Relaxed surfaces of TaB (I41/amd)

Miller indices refer to the conventional cell with roughly a = 3.2 Å, c = 17.4 Å. A slab's termination, or an adsorbate's site, needn't be the most stable one. Unless it was free, the lattice is the bulk crystal's, which may come from another functional.

A (001) slab (8 B and 8 Ta atoms), relaxed in r2SCAN:
16
Lattice="3.2124 0 0 0 3.2124 0 0 0 31.2601" pbc="T T F"
B 0 0.803 7.692
Ta 1.606 2.409 8.127
Ta 0 0.803 10.037
B 1.606 2.409 10.696
B 0 2.409 11.829
Ta 1.606 0.803 12.551
Ta 0 2.409 14.354
B 1.606 0.803 15.091
B 1.606 2.409 16.169
Ta 0 0.803 16.906
Ta 1.606 2.409 18.709
B 0 0.803 19.431
B 1.606 0.803 20.564
Ta 0 2.409 21.223
Ta 1.606 0.803 23.133
B 0 2.409 23.568

A (112) slab (20 B and 20 Ta atoms), relaxed in r2SCAN:
40
Lattice="4.543 0 0 0 8.9981 0 0 0 24.5248" pbc="T T F"
B 4.001 0.678 7.522
B 2.813 5.177 7.522
Ta 1.741 1.301 7.69
Ta 0.531 5.8 7.69
B 1.759 3.774 7.892
B 0.512 8.273 7.892
Ta 4 3.124 8.12
Ta 2.814 7.623 8.12
B 1.758 0.088 9.698
B 0.514 4.587 9.698
Ta 4.001 0.787 9.848
Ta 2.814 5.286 9.848
Ta 1.716 2.558 10.259
Ta 0.555 7.057 10.259
B 3.984 3.27 10.455
B 2.83 7.769 10.455
B 2.82 3.999 11.873
B 3.994 8.498 11.873
Ta 1.721 0.226 12.048
Ta 0.55 4.725 12.048
Ta 3.993 1.979 12.477
Ta 2.822 6.478 12.477
B 1.723 2.705 12.652
B 0.549 7.204 12.652
B 0.559 3.434 14.07
B 1.713 7.933 14.07
Ta 2.827 4.146 14.266
Ta 3.988 8.645 14.266
Ta 1.729 1.419 14.677
Ta 0.543 5.918 14.677
B 4.029 2.117 14.827
B 2.785 6.616 14.827
Ta 0.543 3.58 16.405
Ta 1.729 8.079 16.405
B 2.784 2.93 16.633
B 4.031 7.429 16.633
Ta 4.012 0.905 16.834
Ta 2.802 5.404 16.834
B 1.73 1.527 17.003
B 0.542 6.026 17.003

A (110) slab (20 B and 20 Ta atoms), relaxed in r2SCAN:
40
Lattice="4.543 0 0 -2.2715 8.7067 0 0 0 25.1218" pbc="T T F"
B 3.995 0.613 7.519
Ta 1.743 1.28 7.549
Ta -0.607 3.073 7.549
B 1.684 3.74 7.519
B 0.589 4.973 8.297
B -1.725 8.087 8.297
Ta 2.844 5.58 8.585
Ta 0.563 7.48 8.585
B 1.742 0.562 9.768
Ta 3.99 1.278 9.766
Ta 1.688 3.075 9.766
B -0.606 3.791 9.768
B 2.847 4.878 10.83
Ta 0.57 5.615 10.808
Ta -1.706 7.446 10.808
B 0.56 8.182 10.83
B 3.992 0.526 12.022
Ta 1.715 1.278 12.028
Ta -0.58 3.076 12.028
B 1.686 3.828 12.022
B 0.585 4.879 13.1
Ta 2.851 5.631 13.093
Ta 0.556 7.429 13.093
B -1.721 8.181 13.1
B 1.712 0.524 14.291
Ta 3.977 1.261 14.314
Ta 1.701 3.092 14.314
B -0.576 3.829 14.291
B 2.878 4.916 15.353
Ta 0.583 5.632 15.356
Ta -1.719 7.428 15.356
B 0.53 8.144 15.353
Ta 1.709 1.226 16.536
Ta -0.573 3.127 16.536
B 3.996 0.62 16.825
B 1.682 3.734 16.825
B 0.587 4.967 17.603
Ta 2.879 5.634 17.573
Ta 0.529 7.426 17.573
B -1.723 8.094 17.603

A (114) slab (24 B and 24 Ta atoms), relaxed in r2SCAN:
48
Lattice="4.543 0 0 2.2715 9.8207 0 0 0 26.4958" pbc="T T F"
B 2.759 5.184 7.585
Ta 3.916 3.114 7.718
Ta 5.04 5.748 7.874
B 1.673 3.795 7.975
B 3.978 9.472 8.543
B 5.063 8.076 8.626
Ta 2.815 7.39 8.685
Ta 3.999 0.3 8.826
Ta 1.706 1.943 9.505
B 5.104 4.093 9.501
B 3.986 2.617 9.941
Ta 2.842 4.752 9.87
B 6.313 8.462 10.535
Ta 5.109 6.369 10.646
Ta 4.012 9.087 10.843
B 2.847 7.002 10.996
B 2.841 2.991 11.452
Ta 4.01 0.891 11.598
Ta 5.118 3.673 11.813
B 1.732 1.553 11.944
B 4.011 7.394 12.531
Ta 2.849 5.285 12.68
Ta 6.287 8.051 12.858
B 5.121 5.943 13.016
B 0.578 1.958 13.48
Ta 4.016 9.671 13.638
Ta 2.849 2.616 13.816
B 4.011 0.507 13.965
B 1.732 6.348 14.552
Ta 5.118 4.228 14.683
Ta 4.01 7.01 14.897
B 2.841 4.91 15.043
B 2.847 0.899 15.499
Ta 6.284 8.635 15.652
Ta 0.566 1.532 15.85
B 4.042 9.26 15.961
Ta 2.842 3.149 16.626
B 3.986 5.283 16.555
B 5.104 3.808 16.995
Ta 1.706 5.958 16.991
Ta 3.999 7.601 17.67
Ta 2.815 0.51 17.811
B 2.792 9.646 17.87
B 6.249 8.25 17.953
B 1.673 4.106 18.52
Ta 5.04 2.153 18.622
Ta 3.916 4.787 18.778
B 2.759 2.717 18.91

A (116) slab (24 B and 24 Ta atoms), relaxed in r2SCAN:
48
Lattice="4.543 0 0 0 11.0564 0 0 0 24.5184" pbc="T T F"
Ta 3.903 2.822 7.56
Ta 0.64 8.35 7.56
B 2.776 4.832 7.787
B 1.767 10.36 7.787
B 1.654 3.461 7.931
B 2.889 8.99 7.931
Ta 0.515 5.46 8.183
Ta 4.028 10.988 8.183
Ta 1.716 1.394 9.137
Ta 2.827 6.922 9.137
B 0.552 3.506 9.481
B 3.991 9.035 9.481
B 3.984 1.972 9.678
B 0.559 7.5 9.678
Ta 2.829 4.064 9.975
Ta 1.714 9.593 9.975
Ta 0.547 5.513 11.016
Ta 3.996 11.041 11.016
B 2.824 2.072 11.231
B 1.719 7.601 11.231
B 1.712 0.572 11.47
B 2.831 6.1 11.47
Ta 0.553 2.673 11.694
Ta 3.99 8.201 11.694
Ta 2.824 4.112 12.824
Ta 1.719 9.64 12.824
B 0.559 0.685 13.049
B 3.984 6.213 13.049
B 0.553 4.712 13.287
B 3.99 10.24 13.287
Ta 2.818 1.272 13.502
Ta 1.725 6.8 13.502
Ta 0.557 2.72 14.544
Ta 3.986 8.248 14.544
B 1.712 4.813 14.841
B 2.831 10.341 14.841
B 2.824 3.278 15.037
B 1.719 8.806 15.037
Ta 3.987 5.391 15.382
Ta 0.556 10.919 15.382
Ta 2.786 1.324 16.336
Ta 1.757 6.852 16.336
B 3.926 3.323 16.587
B 0.617 8.851 16.587
B 0.505 1.952 16.732
B 4.038 7.481 16.732
Ta 1.631 3.962 16.958
Ta 2.912 9.491 16.958
